Relaxed surfaces of Ti3CSb (Cmcm)

Miller indices refer to the conventional cell with roughly a = 3.3 Å, b = 11.2 Å, c = 8.4 Å. A slab's termination, or an adsorbate's site, needn't be the most stable one. Unless it was free, the lattice is the bulk crystal's, which may come from another functional.

A (130) slab with Sb6Ti4 beyond the crystal's formula (C8Sb14Ti28), relaxed in r2SCAN:
50
Lattice="7.434 0 0 0 8.3531 0 0 0 30.7539" pbc="T T F"
Sb 7.281 6.265 9.106
Sb 0.601 2.088 9.357
Ti 6.043 0.278 9.733
Sb 4.051 2.088 9.709
Ti 6.043 3.898 9.733
Sb 3.157 6.265 10.904
Ti 0.733 4.534 11.325
Ti 0.733 7.996 11.325
Ti 5.829 6.265 11.583
C 6.12 4.182 11.762
C 6.12 8.348 11.762
Ti 6.444 2.088 11.987
Ti 4.056 0.372 12.071
Ti 4.056 3.805 12.071
Sb 1.885 2.088 12.189
Sb 0.819 6.265 13.493
Ti 3.616 6.265 13.837
Ti 6.018 4.54 13.872
Ti 6.018 7.989 13.872
C 3.939 4.183 14.162
C 3.939 8.347 14.162
Ti 1.869 0.38 14.475
Ti 4.271 2.088 14.485
Ti 1.869 3.797 14.475
Sb 7.093 2.088 14.698
Sb 6.025 6.265 16.056
Ti 3.815 4.556 16.279
Ti 1.413 6.265 16.269
Ti 3.815 7.973 16.279
C 1.745 0.006 16.592
C 1.745 4.171 16.592
Ti 7.1 0.364 16.882
Ti 2.068 2.088 16.917
Ti 7.1 3.813 16.882
Sb 4.865 2.088 17.261
Sb 3.799 6.265 18.565
Ti 1.628 4.548 18.683
Ti 1.628 7.981 18.683
Ti 6.674 6.265 18.767
C 6.998 0.005 18.991
C 6.998 4.171 18.991
Ti 7.289 2.088 19.171
Ti 4.952 0.357 19.429
Ti 4.952 3.819 19.429
Sb 2.527 2.088 19.85
Ti 7.075 4.455 21.02
Sb 1.633 6.265 21.045
Ti 7.075 8.075 21.02
Sb 5.084 6.265 21.397
Sb 5.837 2.088 21.648

A (130) slab with Sb10Ti8 beyond the crystal's formula (C16Sb26Ti56), relaxed in r2SCAN:
98
Lattice="8.3531 0 0 0 14.868 0 0 0 30.7539" pbc="T T F"
Sb 6.265 7.64 9.059
Sb 6.265 14.8 9.204
Sb 2.088 6.88 9.333
Sb 2.088 2.89 9.629
Ti 0.273 8.863 9.714
Ti 3.904 8.863 9.714
Sb 2.088 10.86 9.678
Ti 4.552 1.946 9.903
Ti 7.978 1.946 9.903
Sb 6.265 4.158 10.775
Sb 6.265 11.747 10.948
Ti 4.534 6.738 11.26
Ti 7.995 6.738 11.26
Ti 4.628 14.128 11.471
Ti 7.902 14.128 11.471
Ti 6.265 9.065 11.564
C 4.184 8.781 11.74
C 8.346 8.781 11.74
C 0.003 1.287 11.807
C 4.174 1.287 11.807
Ti 2.088 1.078 11.888
Ti 6.265 1.555 11.856
Ti 2.088 8.472 11.941
Sb 2.088 13.105 11.98
Ti 0.399 3.38 12.123
Ti 3.778 3.38 12.123
Sb 2.088 5.559 12.071
Ti 0.373 10.859 12.067
Ti 3.803 10.859 12.067
Sb 6.265 6.608 13.438
Sb 6.265 14.055 13.635
Ti 4.549 8.862 13.848
Ti 7.98 8.862 13.848
Ti 6.265 11.274 13.833
Ti 4.524 1.416 13.947
Ti 8.006 1.416 13.947
Ti 6.265 3.822 13.858
C 4.181 3.495 14.209
C 8.349 3.495 14.209
C 4.179 10.935 14.158
C 8.35 10.935 14.158
Ti 2.088 10.596 14.442
Ti 2.088 3.127 14.517
Ti 0.389 5.556 14.454
Ti 3.787 5.556 14.454
Ti 0.408 12.988 14.462
Ti 3.769 12.988 14.462
Sb 2.088 7.763 14.62
Sb 2.088 0.313 14.686
Sb 6.265 1.421 16.134
Sb 6.265 8.871 16.068
Ti 6.265 6.057 16.237
Ti 4.566 3.628 16.3
Ti 7.964 3.628 16.3
Ti 4.584 11.064 16.292
Ti 7.945 11.064 16.292
Ti 6.265 13.456 16.312
C 0.004 5.689 16.545
C 4.173 5.689 16.545
C 0.003 13.117 16.596
C 4.174 13.117 16.596
Ti 0.347 7.768 16.807
Ti 3.829 7.768 16.807
Ti 0.373 0.322 16.906
Ti 3.804 0.322 16.906
Ti 2.088 5.361 16.896
Ti 2.088 12.778 16.921
Sb 2.088 9.997 17.119
Sb 2.088 2.576 17.316
Ti 4.575 5.804 18.631
Ti 7.954 5.804 18.631
Sb 6.265 3.625 18.683
Ti 4.55 13.193 18.687
Ti 7.98 13.193 18.687
Ti 6.265 0.712 18.813
Sb 6.265 10.947 18.773
Ti 2.088 7.628 18.898
C 4.179 7.897 18.947
C 8.351 7.897 18.947
Ti 6.265 8.106 18.866
C 0.008 0.403 19.014
C 4.169 0.403 19.014
Ti 2.088 0.119 19.19
Ti 0.451 9.924 19.283
Ti 3.725 9.924 19.283
Ti 0.358 2.446 19.494
Ti 3.819 2.446 19.494
Sb 2.088 12.305 19.806
Sb 2.088 5.026 19.979
Ti 0.375 7.238 20.851
Ti 3.801 7.238 20.851
Ti 4.45 0.321 21.04
Ti 8.08 0.321 21.04
Sb 6.265 6.294 21.125
Sb 6.265 13.192 21.076
Sb 6.265 2.303 21.421
Sb 2.088 9.252 21.55
Sb 2.088 1.544 21.695

A (130) slab with Sb10Ti10 beyond the crystal's formula (C16Sb26Ti58), relaxed in r2SCAN:
100
Lattice="7.434 0 0 0 16.7062 0 0 0 30.7539" pbc="T T F"
Sb 7.301 6.37 9.119
Sb 7.308 14.511 9.136
Sb 0.606 2.083 9.344
Sb 3.95 10.451 9.538
Ti 6.094 0.209 9.713
Sb 4.145 2.079 9.709
Ti 6.091 3.958 9.695
Ti 6.233 8.911 9.737
Ti 1.061 10.446 9.775
Ti 6.232 11.982 9.756
Sb 3.152 6.26 10.883
Sb 3.157 14.623 10.893
Ti 0.744 4.538 11.314
Ti 0.747 16.341 11.332
Ti 0.78 8.011 11.387
Ti 0.785 12.876 11.403
Ti 5.823 6.297 11.527
Ti 5.825 14.585 11.549
C 6.124 4.201 11.729
C 6.122 8.379 11.744
C 6.125 12.507 11.77
C 6.127 16.677 11.753
Ti 6.445 2.086 11.954
Ti 4.059 3.799 12.038
Ti 4.052 8.721 12.005
Ti 4.054 12.165 12.026
Ti 4.063 0.373 12.055
Ti 6.508 10.443 12.072
Sb 1.887 2.088 12.174
Sb 1.912 10.441 12.318
Sb 0.824 6.251 13.508
Sb 0.815 14.63 13.525
Ti 6.012 4.531 13.828
Ti 3.613 6.268 13.806
Ti 6.014 8.002 13.838
Ti 3.601 14.613 13.815
Ti 6.016 12.893 13.874
Ti 6.013 16.339 13.863
C 3.935 4.179 14.132
C 3.932 8.35 14.132
C 3.935 12.539 14.155
C 3.935 16.695 14.153
Ti 4.245 10.443 14.431
Ti 1.869 0.387 14.481
Ti 4.271 2.086 14.456
Ti 1.867 3.792 14.482
Ti 1.849 8.706 14.503
Ti 1.85 12.173 14.505
Sb 7.091 2.088 14.684
Sb 7.078 10.441 14.772
Sb 6.04 6.265 15.982
Sb 6.027 14.618 16.07
Ti 3.834 4.533 16.249
Ti 1.439 6.263 16.323
Ti 3.836 8 16.251
Ti 3.817 12.915 16.272
Ti 1.413 14.621 16.298
Ti 3.815 16.319 16.273
C 1.749 0.011 16.601
C 1.749 4.168 16.599
C 1.752 8.356 16.622
C 1.75 12.527 16.622
Ti 7.105 0.367 16.891
Ti 2.083 2.093 16.939
Ti 7.102 3.813 16.88
Ti 7.104 8.705 16.916
Ti 2.071 10.438 16.948
Ti 7.106 12.175 16.925
Sb 4.869 2.076 17.229
Sb 4.86 10.455 17.246
Sb 3.772 6.265 18.436
Sb 3.797 14.618 18.58
Ti 1.63 4.541 18.728
Ti 6.61 6.264 18.682
Ti 1.632 7.985 18.749
Ti 1.625 12.907 18.716
Ti 1.621 16.334 18.699
Ti 6.673 14.621 18.8
C 6.991 0.03 19.001
C 6.993 4.2 18.984
C 6.996 8.327 19.009
C 6.994 12.505 19.025
Ti 7.293 2.121 19.205
Ti 7.295 10.41 19.227
Ti 4.937 0.366 19.422
Ti 4.899 3.83 19.351
Ti 4.904 8.696 19.367
Ti 4.94 12.168 19.44
Sb 2.528 2.084 19.861
Sb 2.532 10.446 19.871
Ti 6.886 4.724 20.998
Ti 4.623 6.26 20.979
Ti 6.886 7.796 21.017
Sb 1.54 14.627 21.044
Ti 7.024 16.497 21.041
Ti 7.028 12.748 21.059
Sb 1.734 6.256 21.216
Sb 5.078 14.623 21.41
Sb 5.811 2.195 21.618
Sb 5.817 10.336 21.635

A (130) slab with Sb4Ti4 beyond the crystal's formula (C8Sb12Ti28), relaxed in r2SCAN:
48
Lattice="7.434 0 0 0 8.3531 0 0 0 28.1757" pbc="T T F"
Sb 4.361 6.265 7.891
Sb 1.409 2.088 8.315
Ti 2.333 4.569 8.607
Ti 2.333 7.961 8.607
Sb 0.155 6.265 9.536
Ti 5.06 4.63 10.126
Ti 5.06 7.9 10.126
C 3.033 0.004 10.493
Ti 3.245 2.088 10.548
C 3.033 4.173 10.493
Sb 6.114 2.088 10.559
Ti 2.773 6.265 10.566
Ti 0.919 0.418 10.827
Ti 0.919 3.758 10.827
Sb 5.185 6.265 12.288
Ti 2.939 4.526 12.636
Ti 0.526 6.265 12.556
Ti 2.939 8.003 12.636
C 0.871 4.179 12.92
C 0.871 8.351 12.92
Ti 6.259 0.417 13.156
Ti 1.248 2.088 13.189
Ti 6.259 3.759 13.156
Sb 4.067 2.088 13.313
Sb 2.93 6.265 14.863
Ti 0.738 4.594 15.02
Ti 5.748 6.265 14.987
Ti 0.738 7.936 15.02
C 6.126 0.003 15.256
C 6.126 4.174 15.256
Ti 4.057 0.35 15.539
Ti 4.057 3.827 15.539
Ti 6.47 2.088 15.62
Sb 1.812 2.088 15.887
Ti 6.077 4.595 17.348
Ti 6.077 7.935 17.348
Ti 4.223 2.088 17.61
Sb 0.882 6.265 17.616
Ti 3.751 6.265 17.628
C 3.963 4.18 17.682
C 3.963 8.349 17.682
Ti 1.936 0.454 18.049
Ti 1.936 3.723 18.049
Sb 6.841 2.088 18.64
Ti 4.663 0.392 19.569
Ti 4.663 3.785 19.569
Sb 5.587 6.265 19.861
Sb 2.635 2.088 20.285

A (130) slab with Sb10Ti14 beyond the crystal's formula (C14Sb24Ti56), relaxed in r2SCAN:
94
Lattice="8.3531 0 0 0 14.868 0 0 0 28.1757" pbc="T T F"
Sb 6.2 3.023 7.88
Sb 6.264 10.459 7.898
Sb 2.076 13.423 8.31
Sb 2.036 5.927 8.41
Ti 7.907 5.041 8.634
Ti 4.584 5.067 8.632
Ti 4.548 12.483 8.603
Ti 7.955 12.49 8.611
Sb 6.279 7.231 9.549
Sb 6.209 14.643 9.521
Ti 7.776 2.101 9.979
Ti 4.596 2.339 10.144
Ti 4.634 9.785 10.126
Ti 7.903 9.762 10.138
Sb 2.042 1.307 10.547
C 4.199 4.385 10.494
Ti 6.409 4.543 10.539
Ti 2.081 11.601 10.549
C 4.168 11.817 10.495
C 8.352 11.804 10.5
Ti 2.058 4.164 10.633
Sb 2.108 8.75 10.558
Ti 6.263 12.061 10.569
Ti 3.784 6.491 10.831
Ti 0.389 13.929 10.825
Ti 3.733 13.929 10.827
Ti 0.452 6.571 10.859
Sb 6.309 2.25 12.269
Sb 6.258 9.67 12.291
Ti 6.258 14.34 12.547
Ti 4.548 4.465 12.61
Ti 6.271 6.897 12.552
Ti 4.525 11.925 12.63
Ti 7.996 4.527 12.733
Ti 8.005 11.906 12.651
C 4.191 6.546 12.917
C 0.001 6.575 12.927
C 4.171 13.993 12.918
C 8.346 13.988 12.924
Ti 0.433 1.167 13.147
Ti 3.762 1.171 13.147
Ti 2.088 6.172 13.186
Ti 0.428 8.608 13.152
Ti 3.759 8.601 13.157
Ti 2.082 13.607 13.205
Sb 2.099 3.364 13.33
Sb 2.106 10.8 13.305
Sb 6.254 11.942 14.846
Sb 6.247 4.506 14.871
Ti 6.271 1.699 14.971
Ti 4.594 6.705 15.018
Ti 7.925 6.697 15.023
Ti 6.265 9.134 14.99
Ti 4.591 14.135 15.029
Ti 7.92 14.138 15.029
C -0.001 8.731 15.249
C 0.007 1.317 15.252
C 4.182 1.312 15.257
C 4.162 8.76 15.259
Ti 0.357 10.779 15.443
Ti 0.348 3.399 15.525
Ti 3.828 3.381 15.546
Ti 2.095 0.966 15.629
Ti 2.082 8.408 15.624
Ti 3.805 10.841 15.566
Sb 2.095 5.636 15.884
Sb 2.044 13.056 15.907
Ti 4.621 1.377 17.349
Ti 7.901 8.735 17.316
Ti 4.569 8.815 17.344
Ti 7.964 1.376 17.35
Ti 6.295 11.142 17.543
Ti 2.09 3.245 17.607
Ti 6.272 3.705 17.627
Sb 6.245 6.556 17.618
Ti 1.944 10.763 17.636
Sb 6.311 13.999 17.628
C 0.001 3.502 17.676
C 4.185 3.488 17.68
C 4.154 10.921 17.682
Ti 0.45 5.543 18.038
Ti 3.757 12.967 18.031
Ti 3.72 5.52 18.05
Ti 0.577 13.205 18.197
Sb 2.074 8.075 18.627
Sb 2.144 0.662 18.655
Ti 3.769 10.239 19.544
Ti 0.446 10.264 19.542
Ti 0.398 2.816 19.564
Ti 3.805 2.823 19.573
Sb 6.317 9.379 19.766
Sb 6.277 1.883 19.866
Sb 2.089 4.847 20.278
Sb 2.153 12.283 20.296
